Relaxed point defects in Cd2SiGeP4 (I-4)

Each is one defect in a periodic cell, named by the atoms that it adds and removes. Nearby atoms may have rearranged, and its site needn't be the most stable one. Unless it was free, the lattice is the bulk crystal's, which may come from another functional.

In in place of one Cd atom (Cd11Ge6InP24Si6, charge +1), loosely relaxed in r2SCAN:
48
Lattice="2.8643 -8.5928 -5.3247 2.8643 8.5928 -5.3247 8.5928 -2.8643 5.3247" pbc="T T T"
Cd 5.724 -2.862 -7.992
Ge 8.597 -0.01 -7.971
P 4.328 -4.528 -6.63
P 7.124 -1.206 -6.621
P 4.342 1.218 -6.628
Si 5.722 -5.713 -5.337
Cd 8.6 -2.875 -5.326
Cd 2.883 -2.849 -5.348
Si 5.749 0.002 -5.324
Cd 8.615 2.841 -5.306
Si 5.705 5.723 -5.318
P 4.505 -7.121 -4.025
P 6.93 -4.339 -4.028
P 12.661 -4.338 -4.033
P 4.52 -1.383 -4.039
P 10.25 -1.388 -4.034
P 6.93 1.403 -4.023
P 4.515 4.326 -4.027
In 2.866 -5.727 -2.663
Cd 8.607 -5.724 -2.674
Ge 5.728 -2.862 -2.692
Ge 11.458 -2.862 -2.695
Cd 2.864 0.011 -2.669
Cd 8.581 -0.006 -2.663
Ge 5.719 2.863 -2.658
Ge 11.456 2.863 -2.653
P 9.998 -9.807 -1.309
P 7.216 -7.393 -1.302
P 4.257 -4.082 -1.298
P 10.002 -4.055 -1.308
P 1.481 -1.667 -1.307
P 7.184 -1.676 -1.3
P 4.251 1.661 -1.288
P 9.986 1.657 -1.305
P 7.198 4.063 -1.304
Si 8.6 -8.62 -0.018
Si 8.594 -2.869 -0.015
Cd 5.732 0 0.002
Cd 11.438 0.01 0.016
Si 8.59 2.86 -0.012
Cd 11.448 5.706 -0.014
P 9.819 -7.206 1.295
P 7.402 -4.268 1.289
P 4.06 -1.467 1.293
P 9.791 -1.475 1.293
P 7.391 1.468 1.287
Ge 8.592 -0.002 2.647
Cd 5.727 -2.873 2.651

In in place of one Cd atom (Cd11Ge6InP24Si6, charge -1), relaxed in r2SCAN:
48
Lattice="2.8643 -8.5928 -5.3247 2.8643 8.5928 -5.3247 8.5928 -2.8643 5.3247" pbc="T T T"
Cd 5.697 -2.83 -7.986
P 4.358 1.244 -6.654
P 4.323 -4.527 -6.628
P 7.135 -1.165 -6.637
Si 5.742 -5.727 -5.356
Si 5.743 0.048 -5.361
Cd 2.863 -2.839 -5.317
Cd 8.585 -2.841 -5.338
Si 5.714 5.675 -5.337
P 6.962 -4.371 -4.05
P 12.636 -4.304 -4.051
P 4.537 -1.34 -4.075
P 4.579 -7.129 -4.01
P 10.258 -1.389 -4.029
P 6.924 1.425 -4.029
P 4.478 4.336 -4.023
In 2.826 -5.759 -2.81
Ge 5.81 -8.586 -2.664
Cd 8.608 -5.725 -2.674
Ge 5.68 -2.924 -2.733
Ge 11.447 -2.858 -2.676
Cd 2.849 0.001 -2.73
Cd 8.572 -0.001 -2.665
Ge 5.698 2.87 -2.67
Cd 8.573 5.729 -2.656
P 7.158 -1.696 -1.352
P 9.991 -9.799 -1.29
P 4.203 -4.142 -1.304
P 9.972 -4.056 -1.291
P 1.491 -1.648 -1.284
P 4.239 1.633 -1.317
P 9.962 1.689 -1.29
P 7.174 4.078 -1.306
P 7.243 -7.36 -1.237
Si 8.62 -8.598 0.009
Cd 5.739 -5.7 0.012
Si 8.543 -2.856 -0.034
Cd 0.009 0.018 -0.013
Cd 5.714 -0.035 -0.013
Cd 11.434 0.014 -0.019
Si 8.565 2.879 -0.014
P 9.751 -7.14 1.336
P 7.354 -4.197 1.312
P 4.075 -1.531 1.292
P 9.776 -1.476 1.26
P 7.372 1.463 1.283
Ge 8.577 -0.019 2.638
Ge 8.54 -5.645 2.674

In in place of one Cd atom (Cd11Ge6InP24Si6, charge -3), relaxed in r2SCAN:
48
Lattice="2.8643 -8.5928 -5.3247 2.8643 8.5928 -5.3247 8.5928 -2.8643 5.3247" pbc="T T T"
Cd 5.672 -2.937 -8.057
Ge 8.521 0.015 -7.893
Cd 5.529 2.848 -7.852
P 4.313 -4.537 -6.591
P 7.073 -1.306 -6.639
P 4.239 1.088 -6.588
Cd 8.626 -2.927 -5.391
Si 5.744 -0.049 -5.364
Cd 2.875 -2.86 -5.323
Si 11.593 -0.143 -5.328
Si 5.527 -5.917 -5.161
In 3.418 -8.212 -4.93
P 7.026 1.421 -4.269
P 12.714 -4.314 -4.169
P 6.904 -4.311 -4.138
P 10.289 -1.467 -4.05
P 4.569 4.314 -4.07
P 4.513 -1.361 -3.998
P 5.023 -6.394 -2.907
Cd 8.576 0.003 -2.797
Cd 8.521 -5.742 -2.748
Ge 11.451 -2.988 -2.712
Ge 5.724 -2.878 -2.69
Ge 5.782 2.739 -2.75
Cd 2.845 0.038 -2.592
P 9.967 1.645 -1.363
P 7.243 4.035 -1.394
P 7.414 -7.598 -1.302
P 9.937 -4.116 -1.316
P 4.185 -3.939 -1.254
P 1.34 -1.582 -1.265
P 7.19 -1.619 -1.333
P 4.176 1.77 -1.285
P 10.143 -9.944 -1.246
Cd 5.815 -5.777 -0.329
Cd 5.631 0.047 -0.071
Si 2.794 -2.759 -0.009
Si 8.581 -2.84 -0.042
Cd 11.446 0.021 -0.006
Si 8.594 2.859 -0.039
P 7.345 -4.277 1.183
P 9.81 -7.227 1.302
P 9.779 -1.461 1.286
P 3.989 -1.399 1.323
P 7.372 1.449 1.254
Ge 8.57 -5.705 2.615
Cd 5.745 -2.829 2.616
Ge 8.57 0.005 2.679

In in place of one Cd atom (Cd11Ge6InP24Si6, charge -2, atomic moments summing to 0.4 μB), loosely relaxed in r2SCAN:
48
Lattice="2.8643 -8.5928 -5.3247 2.8643 8.5928 -5.3247 8.5928 -2.8643 5.3247" pbc="T T T"
Cd 5.68 -2.916 -8.065
Ge 8.562 0.023 -7.934
Cd 5.586 2.818 -7.946
P 7.067 -1.251 -6.672
P 4.328 -4.541 -6.612
P 4.269 1.122 -6.615
Cd 8.659 -2.817 -5.419
Si 5.724 -0.038 -5.355
Cd 2.879 -2.876 -5.315
Si 5.684 -5.754 -5.242
In 3.255 -8.308 -4.917
P 6.977 1.397 -4.174
P 12.664 -4.335 -4.139
P 6.996 -4.224 -4.13
P 4.548 4.305 -4.069
P 4.508 -1.374 -4.002
P 10.29 -1.428 -4.032
P 5.076 -6.418 -3.158
Cd 8.534 -5.733 -2.726
Ge 11.442 -2.961 -2.698
Ge 5.732 -2.871 -2.685
Cd 8.575 -0.008 -2.746
Ge 5.751 2.788 -2.717
Cd 2.814 -0.004 -2.602
P 7.217 4.042 -1.363
P 10.09 -9.907 -1.263
P 7.339 -7.522 -1.277
P 9.956 -4.112 -1.304
P 4.194 -3.997 -1.294
P 7.193 -1.642 -1.311
P 9.963 1.64 -1.343
P 4.198 1.696 -1.283
P 1.349 -1.62 -1.243
Cd 5.752 -5.768 -0.238
Si 8.691 -8.691 -0.006
Si 8.582 -2.867 -0.026
Si 2.819 -2.804 -0.014
Cd 5.667 0.003 -0.016
Cd 11.439 -0.002 -0.016
Si 8.573 2.843 -0.034
P 7.353 -4.291 1.213
P 9.807 -7.225 1.296
P 9.783 -1.479 1.29
P 4.004 -1.44 1.321
P 7.37 1.44 1.277
Ge 8.575 -5.726 2.629
Cd 5.753 -2.858 2.629
Ge 8.575 -0.018 2.67

In in place of one Cd atom (Cd11Ge6InP24Si6, atomic moments summing to 0.4 μB), loosely relaxed in r2SCAN:
48
Lattice="2.8643 -8.5928 -5.3247 2.8643 8.5928 -5.3247 8.5928 -2.8643 5.3247" pbc="T T T"
Cd 5.717 -2.854 -7.992
P 4.334 -4.531 -6.628
P 7.128 -1.197 -6.62
P 4.357 1.226 -6.632
Si 5.731 -5.723 -5.338
Cd 2.88 -2.853 -5.334
Cd 8.599 -2.87 -5.328
Si 5.746 0.013 -5.333
Cd 8.616 2.852 -5.306
Si 5.721 5.702 -5.327
P 4.533 -7.12 -4.011
P 6.944 -4.353 -4.031
P 12.654 -4.324 -4.034
P 4.526 -1.371 -4.046
P 10.256 -1.392 -4.031
P 6.931 1.406 -4.022
P 4.507 4.33 -4.029
Ge 5.76 -8.601 -2.653
In 2.856 -5.74 -2.721
Cd 8.605 -5.729 -2.667
Ge 5.711 -2.888 -2.699
Ge 11.457 -2.858 -2.68
Cd 2.859 0.005 -2.686
Cd 8.587 -0.004 -2.662
Ge 5.713 2.865 -2.663
Cd 8.583 5.719 -2.678
P 9.992 -9.813 -1.303
P 7.228 -7.394 -1.275
P 4.243 -4.117 -1.296
P 9.993 -4.056 -1.298
P 1.488 -1.657 -1.285
P 7.184 -1.685 -1.321
P 4.25 1.648 -1.295
P 9.983 1.674 -1.296
P 7.197 4.061 -1.305
Si 8.612 -8.619 -0.01
Si 8.577 -2.867 -0.017
Cd 5.731 -0.017 0
Cd 11.44 0.009 0
Si 8.586 2.864 -0.008
P 9.796 -7.189 1.31
P 7.383 -4.24 1.303
P 4.071 -1.494 1.296
P 9.789 -1.477 1.284
P 7.386 1.464 1.291
Ge 8.589 -0.014 2.65
Ge 8.582 -5.694 2.672
Cd 8.593 -2.865 5.32
